Relaxed structures: Fm-3m Pt(111) on Im-3m Li(110)

10 cells of Pt(111) on 8 of Li(110), with [1-21] along [1-10]; the film is strained by +1.9% and −0.1% in the plane and −1.0% along its normal. The learned potential PET-MAD placed the film on the substrate, for up to three pairs of terminations. DFT then relaxed up to 6 Å on each side of the interface, with the rest of the substrate held and the rest of the film rigid, and the same atoms of each slab alone.

The interface (Li40Pt60), relaxed in r2SCAN+rVV10:
100
Lattice="-4.0113 2.8364 0 -8.0226 -11.3457 0 0 0 36" pbc="T T F"
Li -8.031 -11.329 6.545
Li -9.034 -8.492 6.545
Li -6.026 -8.492 6.545
Li -7.028 -5.656 6.545
Li -4.02 -5.656 6.545
Li -5.023 -2.82 6.545
Li -2.014 -2.82 6.545
Li -3.017 0.017 6.545
Li -10.023 -9.924 8.905
Li -11.026 -7.088 8.905
Li -8.018 -7.088 8.905
Li -9.02 -4.252 8.905
Li -6.012 -4.252 8.905
Li -7.015 -1.415 8.905
Li -4.006 -1.415 8.905
Li -5.009 1.421 8.905
Li -9.025 -8.509 11.321
Li -6.017 -8.509 11.321
Li -7.02 -5.673 11.321
Li -4.011 -5.673 11.321
Li -5.014 -2.836 11.321
Li -2.006 -2.836 11.321
Li -3.008 0 11.321
Li 0 0 11.321
Li -8.031 -7.076 13.739
Li -5.042 -7.068 13.701
Li -6.056 -4.255 13.703
Li -4.967 1.378 13.703
Li -1.964 1.379 13.722
Li -11.01 -7.102 13.767
Li -3.023 -4.269 13.759
Li -3.99 -1.453 13.76
Li -8.93 -8.576 16.285
Li -6.039 -8.341 16.285
Li -4.205 -5.657 16.273
Li -7.151 -5.547 16.267
Li -5.16 -2.931 16.289
Li -2.73 -0.175 16.265
Li -5.814 -0.092 16.28
Li -3.805 2.6 16.269
Pt -5.82 -6.415 18.22
Pt -7.016 -3.843 18.227
Pt -1.143 0.505 18.241
Pt -3.961 0.782 18.229
Pt -7.489 -8.645 18.314
Pt -10.354 -8.323 18.302
Pt -8.654 -6.13 18.258
Pt -4.235 -4.103 18.283
Pt -2.734 -1.774 18.28
Pt -5.492 -1.516 18.317
Pt -4.365 -5.743 20.545
Pt -7.163 -5.455 20.539
Pt -7.648 -10.222 20.582
Pt -5.972 -7.987 20.561
Pt -8.819 -7.683 20.58
Pt -2.82 -3.427 20.583
Pt -5.598 -3.176 20.569
Pt -1.24 -1.135 20.551
Pt -4.041 -0.856 20.575
Pt -2.445 1.412 20.559
Pt -8.96 -9.3 22.805
Pt -7.321 -7.049 22.794
Pt -10.147 -6.755 22.804
Pt -5.71 -4.787 22.79
Pt -8.513 -4.503 22.788
Pt -4.134 -2.493 22.805
Pt -6.926 -2.223 22.798
Pt -2.544 -0.213 22.793
Pt -5.347 0.07 22.801
Pt -3.751 2.334 22.795
Pt -7.471 -8.646 25.006
Pt -10.279 -8.362 25.006
Pt -5.866 -6.377 25.006
Pt -8.674 -6.093 25.006
Pt -4.262 -4.107 25.006
Pt -7.07 -3.824 25.006
Pt -2.657 -1.838 25.006
Pt -5.465 -1.555 25.006
Pt -1.053 0.431 25.006
Pt -3.861 0.715 25.006
Pt -7.596 -10.257 27.229
Pt -5.992 -7.988 27.229
Pt -8.8 -7.705 27.229
Pt -4.387 -5.719 27.229
Pt -7.195 -5.435 27.229
Pt -2.783 -3.45 27.229
Pt -5.59 -3.166 27.229
Pt -1.178 -1.181 27.229
Pt -3.986 -0.897 27.229
Pt -2.381 1.372 27.229
Pt -8.926 -9.313 29.492
Pt -7.322 -7.044 29.492
Pt -10.13 -6.76 29.492
Pt -5.717 -4.775 29.492
Pt -8.525 -4.491 29.492
Pt -4.113 -2.506 29.492
Pt -6.921 -2.222 29.492
Pt -2.508 -0.237 29.492
Pt -5.316 0.047 29.492
Pt -3.712 2.316 29.492

The strained slab of Fm-3m Pt(111) alone (Pt60), relaxed in r2SCAN+rVV10:
60
Lattice="-4.0113 2.8364 0 -8.0226 -11.3457 0 0 0 25.6" pbc="T T F"
Pt -7.494 -8.622 7.241
Pt -10.302 -8.339 7.241
Pt -5.89 -6.353 7.241
Pt -8.698 -6.069 7.241
Pt -4.286 -4.083 7.242
Pt -7.093 -3.801 7.241
Pt -2.681 -1.814 7.242
Pt -5.49 -1.53 7.242
Pt -1.077 0.456 7.241
Pt -3.885 0.739 7.241
Pt -7.615 -10.246 9.49
Pt -6.011 -7.977 9.491
Pt -8.819 -7.694 9.491
Pt -4.408 -5.707 9.49
Pt -7.215 -5.424 9.491
Pt -2.804 -3.437 9.491
Pt -5.612 -3.154 9.491
Pt -1.198 -1.169 9.491
Pt -4.007 -0.885 9.491
Pt -2.401 1.383 9.491
Pt -8.948 -9.309 11.704
Pt -7.344 -7.039 11.704
Pt -10.152 -6.756 11.704
Pt -5.74 -4.77 11.704
Pt -8.548 -4.486 11.703
Pt -4.136 -2.5 11.704
Pt -6.944 -2.217 11.704
Pt -2.531 -0.232 11.704
Pt -5.339 0.052 11.704
Pt -3.734 2.321 11.703
Pt -7.469 -8.654 13.912
Pt -10.277 -8.371 13.912
Pt -5.865 -6.385 13.912
Pt -8.673 -6.101 13.912
Pt -4.26 -4.116 13.912
Pt -7.068 -3.832 13.912
Pt -2.656 -1.847 13.912
Pt -5.464 -1.563 13.912
Pt -1.051 0.422 13.912
Pt -3.859 0.706 13.912
Pt -7.595 -10.266 16.135
Pt -5.99 -7.997 16.135
Pt -8.798 -7.713 16.135
Pt -4.386 -5.728 16.135
Pt -7.194 -5.444 16.135
Pt -2.781 -3.459 16.135
Pt -5.589 -3.175 16.135
Pt -1.177 -1.19 16.135
Pt -3.985 -0.906 16.135
Pt -2.38 1.363 16.135
Pt -8.925 -9.322 18.398
Pt -7.32 -7.053 18.398
Pt -10.128 -6.769 18.398
Pt -5.716 -4.784 18.398
Pt -8.524 -4.5 18.398
Pt -4.111 -2.514 18.398
Pt -6.919 -2.231 18.398
Pt -2.507 -0.245 18.398
Pt -5.315 0.038 18.398
Pt -3.71 2.307 18.398
